Relaxed surfaces of ZrTaN (P4/nmm)

Miller indices refer to the conventional cell with roughly a = 3.3 Å, c = 7.9 Å. A slab's termination, or an adsorbate's site, needn't be the most stable one. Unless it was free, the lattice is the bulk crystal's, which may come from another functional.

A (001) slab with OH added as an adsorbate (1 H, 8 N, 1 O, 8 Ta and 8 Zr atoms), relaxed in RPBE with the first 12 atoms held:
26
Lattice="6.7239 0 0 0 6.7239 0 0 0 20.6493" pbc="T T F"
N 0.84 0.84 6.215
N 4.202 0.84 6.215
N 0.84 4.202 6.215
N 4.202 4.202 6.215
Zr 2.521 2.521 6.424
Zr 5.883 2.521 6.424
Zr 2.521 5.883 6.424
Zr 5.883 5.883 6.424
Ta 0.84 0.84 8.39
Ta 4.202 0.84 8.39
Ta 0.84 4.202 8.39
Ta 4.202 4.202 8.39
Ta 2.504 2.51 9.773
Ta 5.902 2.498 9.777
Ta 2.504 5.895 9.773
Ta 5.902 5.907 9.777
Zr 4.205 0.84 11.729
Zr 0.81 4.202 11.731
Zr 4.202 4.202 11.726
N 2.523 2.506 11.92
N 5.858 2.556 11.919
N 5.858 5.849 11.919
N 2.523 5.899 11.92
Zr 0.892 0.84 12.177
O 0.801 0.84 14.16
H 0.275 0.84 14.968

A (001) slab with OH added as an adsorbate (1 H, 8 N, 1 O, 8 Ta and 8 Zr atoms), relaxed in RPBE with the first 12 atoms held:
26
Lattice="6.7239 0 0 0 6.7239 0 0 0 20.6493" pbc="T T F"
N 0.84 0.84 6.215
N 4.202 0.84 6.215
N 0.84 4.202 6.215
N 4.202 4.202 6.215
Zr 2.521 2.521 6.424
Zr 5.883 2.521 6.424
Zr 2.521 5.883 6.424
Zr 5.883 5.883 6.424
Ta 0.84 0.84 8.39
Ta 4.202 0.84 8.39
Ta 0.84 4.202 8.39
Ta 4.202 4.202 8.39
Ta 5.846 2.521 9.733
Ta 2.559 2.521 9.755
Ta 2.522 5.883 9.777
Ta 5.886 5.883 9.763
Zr 0.829 0.881 11.697
Zr 0.829 4.162 11.697
N 2.27 2.521 11.82
N 6.102 2.521 11.798
Zr 4.219 0.839 11.913
Zr 4.219 4.204 11.913
N 2.651 5.883 11.948
N 5.782 5.883 11.953
O 4.226 2.521 13.513
H 3.324 2.521 13.882

A (001) slab (4 N, 4 Ta and 4 Zr atoms), relaxed in RPBE:
12
Lattice="3.362 0 0 0 3.362 0 0 0 28.5271" pbc="T T F"
N 0.84 0.84 7.455
Zr 2.521 2.521 7.672
Ta 0.84 0.84 9.635
Ta 2.521 2.521 11.025
Zr 0.84 0.84 13.134
N 2.521 2.521 13.153
N 0.84 0.84 15.374
Zr 2.521 2.521 15.393
Ta 0.84 0.84 17.502
Ta 2.521 2.521 18.892
Zr 0.84 0.84 20.855
N 2.521 2.521 21.072

A (001) slab with O added as an adsorbate (16 N, 1 O, 16 Ta and 16 Zr atoms), relaxed in RPBE with the first 24 atoms held:
49
Lattice="6.7239 0 0 0 6.7239 0 0 0 28.5271" pbc="T T F"
N 0.84 0.84 6.205
N 4.202 0.84 6.205
N 0.84 4.202 6.205
N 4.202 4.202 6.205
Zr 2.521 2.521 6.422
Zr 5.883 2.521 6.422
Zr 2.521 5.883 6.422
Zr 5.883 5.883 6.422
Ta 0.84 0.84 8.385
Ta 4.202 0.84 8.385
Ta 0.84 4.202 8.385
Ta 4.202 4.202 8.385
Ta 2.521 2.521 9.775
Ta 5.883 2.521 9.775
Ta 2.521 5.883 9.775
Ta 5.883 5.883 9.775
Zr 0.84 0.84 11.884
Zr 4.202 0.84 11.884
N 2.521 2.521 11.903
N 5.883 2.521 11.903
Zr 0.84 4.202 11.884
Zr 4.202 4.202 11.884
N 2.521 5.883 11.903
N 5.883 5.883 11.903
N 0.84 0.84 14.097
N 4.202 0.844 14.139
Zr 2.529 2.521 14.134
Zr 5.876 2.521 14.134
N 0.84 4.202 14.097
N 4.202 4.199 14.139
Zr 2.531 5.884 14.148
Zr 5.874 5.884 14.148
Ta 0.84 0.896 16.216
Ta 0.84 4.146 16.215
Ta 4.202 0.846 16.282
Ta 4.202 4.196 16.281
Ta 2.447 5.883 17.611
Ta 5.958 5.883 17.611
Ta 2.508 2.521 17.69
Ta 5.897 2.521 17.69
Zr 4.202 0.82 19.589
Zr 4.202 4.218 19.589
N 2.785 5.882 19.629
N 5.62 5.882 19.629
N 2.452 2.52 19.844
N 5.953 2.52 19.844
Zr 0.84 0.749 19.935
Zr 0.84 4.3 19.937
O 0.84 5.885 21.222

A (001) slab with O added as an adsorbate (16 N, 1 O, 16 Ta and 16 Zr atoms), relaxed in RPBE with the first 24 atoms held:
49
Lattice="6.7239 0 0 0 6.7239 0 0 0 28.5271" pbc="T T F"
N 0.84 0.84 6.205
N 4.202 0.84 6.205
N 0.84 4.202 6.205
N 4.202 4.202 6.205
Zr 2.521 2.521 6.422
Zr 5.883 2.521 6.422
Zr 2.521 5.883 6.422
Zr 5.883 5.883 6.422
Ta 0.84 0.84 8.385
Ta 4.202 0.84 8.385
Ta 0.84 4.202 8.385
Ta 4.202 4.202 8.385
Ta 2.521 2.521 9.775
Ta 5.883 2.521 9.775
Ta 2.521 5.883 9.775
Ta 5.883 5.883 9.775
Zr 0.84 0.84 11.884
Zr 4.202 0.84 11.884
N 2.521 2.521 11.903
N 5.883 2.521 11.903
Zr 0.84 4.202 11.884
Zr 4.202 4.202 11.884
N 2.521 5.883 11.903
N 5.883 5.883 11.903
N 0.84 0.84 14.069
N 4.202 0.84 14.127
Zr 2.533 2.533 14.14
Zr 5.871 2.533 14.14
N 0.84 4.202 14.127
Zr 2.533 5.871 14.14
Zr 5.871 5.871 14.14
N 4.202 4.202 14.155
Ta 0.84 0.84 16.15
Ta 4.202 0.841 16.271
Ta 0.841 4.202 16.271
Ta 4.202 4.202 16.303
Ta 2.481 2.481 17.655
Ta 5.923 2.481 17.655
Ta 2.481 5.923 17.655
Ta 5.923 5.923 17.655
Zr 4.202 0.841 19.619
Zr 0.841 4.202 19.619
Zr 4.203 4.203 19.644
N 2.561 2.561 19.772
N 5.844 2.561 19.772
N 2.561 5.844 19.772
N 5.844 5.844 19.772
Zr 0.839 0.839 20.279
O 0.845 0.845 22.054
